Relaxed point defects in Zn2SnO4 (P4122)

Each is one defect in a periodic cell, named by the atoms that it adds and removes. Nearby atoms may have rearranged, and its site needn't be the most stable one. Unless it was free, the lattice is the bulk crystal's, which may come from another functional.

Li in place of one Zn atom (LiO64Sn16Zn31, charge +1), loosely relaxed in r2SCAN+rVV10:
112
Lattice="6.1152 6.1152 -8.589 6.1152 -6.1152 -8.589 -6.1152 6.1152 -8.589" pbc="T T T"
Zn 4.747 6.143 -23.608
O 6.061 4.563 -23.516
O 4.516 3.164 -21.552
O 7.675 3.381 -21.457
O 4.593 6.02 -21.506
Zn 6.001 4.593 -21.438
Zn 4.548 7.667 -20.416
Sn 7.576 3.094 -19.371
O 2.938 4.509 -19.383
O 6.162 4.571 -19.392
O 6.165 1.628 -19.292
O 9.029 1.633 -19.267
O 2.919 1.536 -19.192
O 2.92 7.668 -19.238
Zn 4.535 4.51 -18.202
O 7.644 2.965 -17.299
O 7.628 0.089 -17.24
Zn 6.087 1.44 -17.204
Sn 9.135 1.45 -17.184
O 1.587 2.865 -17.197
O 1.567 6.141 -17.222
Zn 0.009 7.471 -17.16
Sn 3.065 7.507 -17.175
O 1.58 9.003 -17.234
O 4.568 0.041 -17.107
O 10.614 0.064 -17.127
Sn 3.01 1.323 -17.131
O 4.569 6.128 -17.108
O 4.446 2.837 -16.956
Zn 1.532 4.546 -16.089
Zn 7.657 4.553 -16.067
Zn 1.551 10.643 -16.068
O -0.173 1.604 -15.156
Zn 4.931 -0.081 -15.075
O 6.059 1.565 -15.067
O 9.241 1.6 -15.124
Sn -1.495 3.094 -15.057
O 3.212 7.638 -15.105
O -0.062 7.696 -15.079
O -0.086 4.57 -14.983
Zn -1.392 6.133 -15.016
Zn 4.743 6.081 -15.022
Sn -1.441 9.187 -15.046
O 9.315 -1.556 -14.942
O 3.151 1.217 -14.885
Sn 4.697 3.04 -14.918
O 3.171 4.462 -14.912
O 6.052 4.533 -14.937
Li 1.259 2.046 -14.091
Zn 1.56 7.708 -13.983
O 2.227 0.513 -13.891
Zn 7.674 1.555 -13.914
O 4.53 -2.913 -12.963
Sn 3.126 -1.328 -13.016
O -1.604 3.188 -12.969
Zn 6.155 -1.457 -12.852
Sn 9.163 -1.44 -12.872
O 4.697 -0.079 -12.923
O 4.515 3.194 -12.898
Sn -3.064 4.676 -12.851
Zn -0.008 4.766 -12.883
O -1.573 6.055 -12.925
O 4.553 6.064 -12.927
O 7.696 -2.946 -12.765
O 7.69 -0.066 -12.805
O 7.666 3.195 -12.774
O 1.515 3.333 -12.777
Sn 3.027 4.731 -12.848
Zn 6.111 4.751 -12.841
O 1.555 6.147 -12.808
Zn 4.557 1.53 -11.787
Zn -1.585 7.643 -11.795
O 2.856 -1.403 -10.946
O 6.188 -1.588 -10.756
Sn 1.411 3.064 -10.762
O -3.21 4.529 -10.785
O 6.158 4.54 -10.769
O 0.025 4.557 -10.759
O 2.895 4.575 -10.784
Sn 7.562 -3.08 -10.687
Zn 7.481 -0.01 -10.725
O 0.086 1.509 -10.74
O 2.881 1.537 -10.674
O 6.166 1.543 -10.655
Sn 7.532 3.043 -10.708
Zn 1.316 6.126 -10.725
O 6.168 -4.558 -10.648
Zn 1.345 -0.024 -10.574
Zn 4.546 -1.516 -9.691
Zn 4.54 4.58 -9.662
Zn -1.57 4.52 -9.64
O 1.561 2.91 -8.691
Zn 6.067 -4.746 -8.571
O 1.559 0.062 -8.585
Zn -0.003 1.38 -8.579
Sn 3.058 1.445 -8.592
O -4.607 6.116 -8.626
O 4.449 -3.136 -8.548
O 4.541 0.068 -8.54
O -1.537 2.856 -8.516
O 4.538 2.931 -8.515
Zn 1.593 4.565 -7.557
O -0.032 1.505 -6.476
O 3.198 1.586 -6.526
Sn -1.389 2.992 -6.436
O -2.845 4.454 -6.445
O 0.015 4.47 -6.383
O 3.165 -1.535 -6.337
Zn 1.578 1.536 -5.349
O 1.561 -0.058 -4.207
Zn -1.539 1.567 -3.213
Zn 1.345 -0.019 -2.132

Li in place of one Zn atom (LiO160Sn40Zn79, charge -1), relaxed in r2SCAN+rVV10:
280
Lattice="6.1152 12.2304 -8.589 6.1152 12.2304 8.589 12.2304 -6.1152 -8.589" pbc="T T T"
Zn 17.05 6.125 -15.093
O 18.305 7.678 -15.057
O 16.775 3.194 -12.961
O 16.782 9.32 -12.971
Sn 15.296 4.701 -12.898
O 16.795 6.061 -12.949
Zn 18.345 10.855 -12.887
O 13.792 6.066 -12.835
O 13.8 9.313 -12.807
O 19.923 9.317 -12.794
Zn 16.796 7.675 -11.834
O 12.286 4.559 -10.795
O 15.151 4.55 -10.825
O 12.282 10.671 -10.787
O 15.149 10.661 -10.822
O 18.401 10.674 -10.787
Zn 13.602 -0.003 -10.733
O 12.288 1.567 -10.685
O 15.15 1.576 -10.657
Sn 13.661 3.063 -10.743
Zn 13.605 6.119 -10.745
O 12.285 7.676 -10.683
O 15.151 7.69 -10.662
O 18.397 7.678 -10.68
Sn 13.656 9.175 -10.742
Sn 19.771 9.174 -10.733
Zn 19.719 12.233 -10.736
O 18.4 13.795 -10.681
O 21.263 13.801 -10.656
Zn 10.677 4.562 -9.665
Zn 16.789 4.559 -9.668
Zn 10.663 10.69 -9.656
Zn 16.788 10.678 -9.667
O 13.804 2.924 -8.674
O 7.683 9.024 -8.668
O 13.802 9.036 -8.673
O 19.917 15.15 -8.669
Li 12.227 -4.753 -8.594
O 13.788 0.064 -8.64
Zn 12.231 1.378 -8.592
Sn 15.288 1.425 -8.59
O 13.789 6.172 -8.649
Sn 9.17 7.542 -8.59
Zn 12.229 7.492 -8.591
Sn 15.289 7.543 -8.595
Zn 18.344 7.486 -8.589
O 7.662 12.271 -8.647
O 13.783 12.29 -8.646
O 19.906 12.287 -8.641
Zn 12.206 13.605 -8.6
Zn 18.346 13.609 -8.591
Sn 15.282 13.658 -8.588
Sn 21.405 13.658 -8.588
O 10.674 0.064 -8.538
O 10.657 2.923 -8.509
O 10.669 6.171 -8.535
O 16.784 6.168 -8.535
O 10.658 9.033 -8.509
O 16.774 9.036 -8.511
O 10.655 12.294 -8.528
O 16.783 12.289 -8.536
O 16.771 15.151 -8.512
Zn 13.786 -1.565 -7.523
Zn 7.666 4.556 -7.513
Zn 13.784 4.563 -7.518
Zn 7.671 10.696 -7.534
Zn 13.782 10.679 -7.518
Zn 19.901 10.677 -7.51
Zn 19.917 16.806 -7.523
O 9.32 -4.54 -6.529
Sn 10.837 -3.073 -6.47
O 9.31 1.576 -6.521
O 12.175 1.565 -6.496
O 15.428 1.572 -6.522
O 6.058 7.665 -6.491
O 9.312 7.683 -6.521
O 12.174 7.677 -6.497
O 15.424 7.689 -6.528
O 18.292 7.678 -6.498
O 9.317 13.797 -6.504
O 12.178 13.791 -6.497
O 15.429 13.806 -6.522
O 18.293 13.794 -6.499
O 21.544 13.797 -6.52
O 9.326 -1.568 -6.366
O 12.184 -1.545 -6.381
Zn 10.858 -0.004 -6.446
Sn 10.803 3.059 -6.441
O 6.058 4.55 -6.383
O 9.309 4.544 -6.361
O 15.425 4.542 -6.366
O 12.173 4.559 -6.389
Zn 10.853 6.118 -6.442
Zn 16.974 6.115 -6.443
Sn 4.692 9.172 -6.442
Sn 10.802 9.175 -6.442
Sn 16.918 9.174 -6.444
O 6.081 10.646 -6.374
O 9.312 10.654 -6.357
O 12.175 10.672 -6.388
O 15.425 10.664 -6.366
O 18.288 10.673 -6.389
Zn 10.851 12.233 -6.445
Zn 16.974 12.234 -6.442
Sn 10.799 15.284 -6.446
Sn 16.924 15.292 -6.446
O 12.175 16.782 -6.387
O 15.428 16.775 -6.363
O 18.296 16.788 -6.394
O 21.547 16.764 -6.366
Zn 16.976 18.348 -6.443
Zn 7.671 1.551 -5.366
Zn 13.784 1.553 -5.369
Zn 7.668 7.672 -5.367
Zn 13.786 7.673 -5.366
Zn 7.659 13.788 -5.371
Zn 13.784 13.785 -5.372
Zn 19.904 13.789 -5.367
Zn 19.924 19.905 -5.388
O 4.542 3.194 -4.368
O 10.657 3.201 -4.374
O 16.771 3.194 -4.379
O 16.779 6.061 -4.361
O 10.66 9.31 -4.373
O 16.767 9.317 -4.383
O 16.784 12.18 -4.355
O 10.665 15.428 -4.373
O 16.777 15.429 -4.378
Zn 6.116 -1.372 -4.294
Sn 9.18 -1.433 -4.307
O 10.671 -0.049 -4.347
Zn 6.108 4.737 -4.289
Sn 9.168 4.69 -4.294
Zn 12.227 4.746 -4.293
Sn 15.287 4.689 -4.296
O 4.549 6.054 -4.344
O 10.665 6.062 -4.35
Sn 9.174 10.803 -4.293
Sn 15.288 10.805 -4.295
Zn 6.119 10.867 -4.299
Zn 12.232 10.856 -4.294
Zn 18.345 10.855 -4.289
O 10.675 12.173 -4.345
Sn 9.174 16.92 -4.292
Sn 15.289 16.919 -4.295
Zn 12.229 16.967 -4.297
Zn 18.351 16.977 -4.301
O 10.673 18.291 -4.345
O 16.786 18.291 -4.35
O 7.681 -0.059 -4.241
O 13.793 -0.051 -4.234
O 7.685 3.196 -4.214
O 13.798 3.197 -4.217
O 7.669 6.059 -4.237
O 13.786 6.059 -4.245
O 7.69 9.308 -4.209
O 13.797 9.314 -4.216
O 19.907 9.318 -4.205
O 7.684 12.177 -4.227
O 13.791 12.178 -4.241
O 19.904 12.181 -4.241
O 13.804 15.425 -4.215
O 19.92 15.435 -4.22
O 13.79 18.287 -4.242
Zn 4.536 1.554 -3.2
Zn 10.674 1.556 -3.221
Zn 4.559 7.669 -3.223
Zn 10.677 7.671 -3.218
Zn 16.803 7.672 -3.217
Zn 10.673 13.784 -3.222
Zn 16.794 13.785 -3.222
Zn 10.677 19.905 -3.218
Zn 16.789 19.905 -3.222
Zn 7.491 -0.002 -2.152
O 2.903 4.546 -2.222
O 9.03 4.543 -2.226
O 15.148 4.541 -2.232
O 6.162 4.553 -2.195
O 12.284 4.557 -2.204
O 6.171 10.669 -2.201
O 9.037 10.655 -2.223
O 12.287 10.668 -2.201
O 15.145 10.665 -2.231
O 18.391 10.686 -2.206
O 9.036 16.776 -2.222
O 12.285 16.78 -2.201
O 15.149 16.771 -2.228
O 2.909 1.573 -2.06
O 6.17 1.556 -2.1
O 9.033 1.575 -2.067
Sn 7.535 3.056 -2.146
Sn 13.659 3.061 -2.148
Zn 7.482 6.111 -2.143
Zn 13.609 6.118 -2.143
O 6.169 7.674 -2.09
O 9.032 7.683 -2.066
O 12.283 7.675 -2.094
O 15.144 7.682 -2.084
O 18.386 7.677 -2.118
Sn 7.542 9.172 -2.145
Sn 13.662 9.169 -2.144
Sn 19.737 9.157 -2.117
Zn 7.486 12.233 -2.147
Zn 13.609 12.225 -2.146
O 9.035 13.803 -2.061
O 12.286 13.785 -2.091
O 15.151 13.803 -2.068
Sn 13.656 15.283 -2.148
Zn 13.602 18.341 -2.147
O 12.287 19.897 -2.093
O 15.147 19.909 -2.07
Sn 13.655 21.402 -2.147
Zn 4.538 4.542 -1.068
Zn 10.676 4.564 -1.074
Zn 16.792 4.582 -1.056
Zn 10.68 10.673 -1.071
Zn 16.79 10.663 -1.063
Zn 10.676 16.786 -1.069
O 1.589 2.945 -0.074
O 7.684 2.919 -0.08
O 7.679 6.169 -0.052
O 13.804 6.18 -0.062
O 7.688 9.031 -0.077
O 13.806 9.022 -0.083
O 7.674 12.282 -0.055
O 13.792 12.281 -0.052
O 7.686 15.15 -0.077
O 13.801 15.146 -0.08
O 13.791 18.395 -0.053
Sn 3 1.421 0.016
Zn 6.115 7.483 0.001
Sn 9.178 7.541 0
Zn 12.253 7.491 0.009
Sn 15.344 7.537 -0.015
Zn 12.233 13.597 0.004
Sn 9.17 13.655 0.005
Sn 15.289 13.654 0
Zn 12.23 19.717 0.003
O 4.539 2.905 0.083
O 4.555 6.167 0.052
O 10.678 6.173 0.055
O 16.796 6.157 0.058
O 4.545 9.033 0.078
O 10.66 9.034 0.084
O 16.758 9.059 0.076
O 10.668 12.283 0.059
O 10.659 15.145 0.086
O 10.669 18.396 0.057
O 10.664 21.255 0.08
Zn 7.668 4.557 1.075
Zn 7.674 10.674 1.078
Zn 13.803 10.657 1.071
Zn 4.739 6.111 2.147
O 6.06 7.672 2.092
O 9.314 7.687 2.069
O 12.175 7.677 2.099
Sn 4.69 9.172 2.147
O 9.306 13.8 2.073
O 12.175 13.789 2.094
O 3.201 4.549 2.232
Sn 10.806 9.176 2.152
O 6.061 10.669 2.2
O 9.312 10.66 2.235
O 12.182 10.671 2.199
Zn 10.858 12.228 2.153
Sn 10.799 15.283 2.156
O 9.309 16.771 2.235
Zn 10.851 18.341 2.153
Zn 7.671 7.672 3.223
Zn 7.662 13.788 3.245
O 10.657 9.317 4.218
O 10.672 12.179 4.244
Sn 9.168 10.814 4.308
Zn 6.115 10.867 4.299
Sn 9.163 16.911 4.308
O 7.687 9.309 4.373
O 7.669 12.175 4.361
O 6.152 10.646 6.374
O 9.031 10.648 6.365
Zn 7.415 12.24 6.503
